Relaxed surfaces of Hf4IrOsPd2Sn2AsTe (R3m)

Miller indices refer to the conventional cell with roughly a = 4.4 Å, c = 43.5 Å. A slab's termination, or an adsorbate's site, needn't be the most stable one. Unless it was free, the lattice is the bulk crystal's, which may come from another functional.

A (0001) slab (1 As, 4 Hf, 1 Ir, 1 Os, 2 Pd, 2 Sn and 1 Te atoms), relaxed in r2SCAN with the first 6 atoms held:
12
Lattice="4.4351 0 0 -2.2176 3.8409 0 0 0 27.5656" pbc="T T F"
As 0 2.561 10.972
Ir 2.218 1.28 11.873
Hf 0 0 12.727
Sn 2.218 1.28 14.598
Pd 0 0 15.528
Hf 0 2.561 16.418
Te 0 0 7.603
Os 0 2.561 8.394
Hf 2.218 1.28 9.281
Sn 0 0 18.245
Pd 0 2.561 19.263
Hf 2.218 1.28 19.977

A (11-20) slab (5 As, 20 Hf, 5 Ir, 5 Os, 10 Pd, 10 Sn and 5 Te atoms), relaxed in r2SCAN:
60
Lattice="7.6818 0 0 2.5606 14.4475 0 0 0 23.8702" pbc="T T F"
Sn 7.518 5.353 7.228
Sn 2.503 9.048 7.189
Te 5.07 12.759 7.321
Pd 2.55 6.205 7.531
Pd 5.18 9.905 7.494
Hf 7.767 10.87 7.495
Hf 7.649 0.024 7.606
As 5.043 1.759 7.586
Hf 5.092 7.179 7.572
Hf 2.572 3.413 7.679
Os 7.759 13.505 7.692
Ir 7.764 2.607 7.802
Hf 1.317 7.132 9.611
Hf 3.901 10.782 9.604
Sn 3.861 5.336 9.733
Pd 6.389 6.297 9.701
Sn 6.466 8.999 9.674
Pd 9.012 9.902 9.673
Os 3.814 13.49 9.728
Hf 6.411 14.422 9.706
As 1.292 1.655 9.79
Ir 3.756 2.63 9.82
Hf 6.361 3.446 9.757
Te 8.999 12.62 9.751
As 5.103 1.656 11.935
Ir 7.649 2.598 11.935
Hf 2.477 3.509 11.935
Sn 7.666 5.366 11.935
Pd 2.558 6.287 11.935
Hf 5.129 7.19 11.935
Sn 2.583 8.998 11.935
Pd 5.157 9.903 11.935
Hf 7.721 10.758 11.935
Te 5.131 12.639 11.935
Os 7.7 13.432 11.935
Hf 10.232 14.433 11.935
As 1.292 1.655 14.08
Ir 3.756 2.63 14.05
Hf 6.361 3.446 14.113
Sn 3.861 5.336 14.137
Te 8.999 12.62 14.119
Os 3.814 13.49 14.143
Pd 6.389 6.297 14.169
Sn 6.466 8.999 14.196
Pd 9.012 9.902 14.198
Hf 6.411 14.422 14.164
Hf 1.317 7.132 14.259
Hf 3.901 10.782 14.267
Ir 7.764 2.607 16.069
Hf 2.572 3.413 16.191
Os 7.759 13.505 16.178
Hf 7.649 0.024 16.264
As 5.043 1.759 16.284
Pd 2.55 6.205 16.339
Hf 5.092 7.179 16.298
Pd 5.18 9.905 16.376
Hf 7.767 10.87 16.375
Te 5.07 12.759 16.55
Sn 7.518 5.353 16.642
Sn 2.503 9.048 16.682

A (0001) slab (2 As, 8 Hf, 2 Ir, 2 Os, 4 Pd, 4 Sn and 2 Te atoms), relaxed in r2SCAN with the first 10 atoms held:
24
Lattice="4.4351 0 0 0 7.6818 0 0 0 29.4475" pbc="T T F"
Ir 2.218 1.28 11.873
Ir 0 5.121 11.873
Hf 0 0 12.727
Hf 2.218 3.841 12.727
Sn 2.218 1.28 14.598
Sn 0 5.121 14.598
Pd 0 0 15.528
Pd 2.218 3.841 15.528
Hf 0 2.561 16.418
Hf 2.218 6.402 16.418
Te 0 7.539 7.445
Os 0 2.5 8.525
Os 2.218 6.532 8.459
Hf 2.218 1.333 9.281
Hf 0 5.088 9.271
As 0 2.566 10.985
As 2.218 6.39 10.967
Sn 2.218 3.884 18.256
Sn 0 7.644 18.277
Pd 0 2.555 19.072
Pd 2.218 6.411 19.327
Hf 2.218 1.298 20.14
Hf 0 5.107 20.106
Te 0 2.568 21.802

A (10-14) slab (3 As, 12 Hf, 3 Ir, 3 Os, 6 Pd, 6 Sn and 3 Te atoms), relaxed in r2SCAN with the first 12 atoms held:
36
Lattice="4.4351 0 0 0 15.3284 0 0 0 24.1143" pbc="T T F"
Sn 0 7.611 11.15
Te 2.218 11.526 11.12
Sn 2.218 3.743 11.162
As 0 15.227 11.167
Pd 2.218 8.926 12.042
Ir 2.218 1.175 12.073
Pd 0 5.048 12.058
Os 0 12.715 12.057
Hf 2.218 14.057 12.94
Hf 0 2.408 12.994
Hf 2.218 6.315 12.968
Hf 0 10.18 12.956
Te 0 10.274 7.496
Sn 0 2.418 7.713
Sn 2.218 6.337 7.696
As 2.218 13.99 7.967
Pd 2.218 3.753 8.434
Pd 0 7.65 8.428
Os 2.218 11.524 8.476
Ir 0 15.236 8.577
Hf 0 5.052 9.265
Hf 2.218 8.954 9.266
Hf 0 12.749 9.338
Hf 2.218 1.137 9.396
Te 0 12.786 14.743
As 2.218 1.146 14.761
Sn 0 5.054 14.782
Sn 2.218 8.933 14.792
Ir 0 2.419 15.642
Os 2.218 14.013 15.649
Pd 2.218 6.343 15.777
Pd 0 10.233 15.793
Hf 2.218 3.642 16.391
Hf 0 7.64 16.49
Hf 0 15.288 16.516
Hf 2.218 11.546 16.585

A (10-11) slab (3 As, 12 Hf, 3 Ir, 3 Os, 6 Pd, 6 Sn and 3 Te atoms), relaxed in r2SCAN with the first 15 atoms held:
36
Lattice="4.4351 0 0 -2.2176 14.5042 0 0 0 26.965" pbc="T T F"
Sn 2.218 9.06 11.326
Pd 2.218 6.352 11.566
Hf 2.218 3.562 11.813
Te 0 12.859 12.275
Pd 0 10.111 12.518
Hf 0 7.352 12.763
As 0 1.927 13.243
Os 2.218 13.776 13.479
Hf 2.218 11.098 13.716
Sn 2.218 5.651 14.199
Ir 2.218 2.937 14.439
Hf 2.218 0.352 14.668
Sn 0 9.399 15.152
Pd 0 6.691 15.392
Hf 0 3.901 15.639
Sn 0 8.707 7.491
Pd 0 6.09 7.8
Te 2.218 12.501 8.452
Pd 2.217 9.714 8.69
Hf 2.217 7.047 8.937
Os 0 13.484 9.71
As 2.218 1.498 9.825
Hf 0 10.781 9.823
Sn 0 5.227 10.333
Ir 0 2.537 10.737
Hf 2.218 14.463 10.85
Te 2.218 13.123 16.087
Pd 2.218 10.389 16.455
Hf 2.218 7.663 16.707
As 2.218 2.168 16.995
Os 0 14.08 17.268
Hf 0 11.441 17.552
Sn 0 6.125 18.101
Ir 0 3.161 18.153
Hf 0 0.589 18.43
Hf 2.218 4.316 18.894
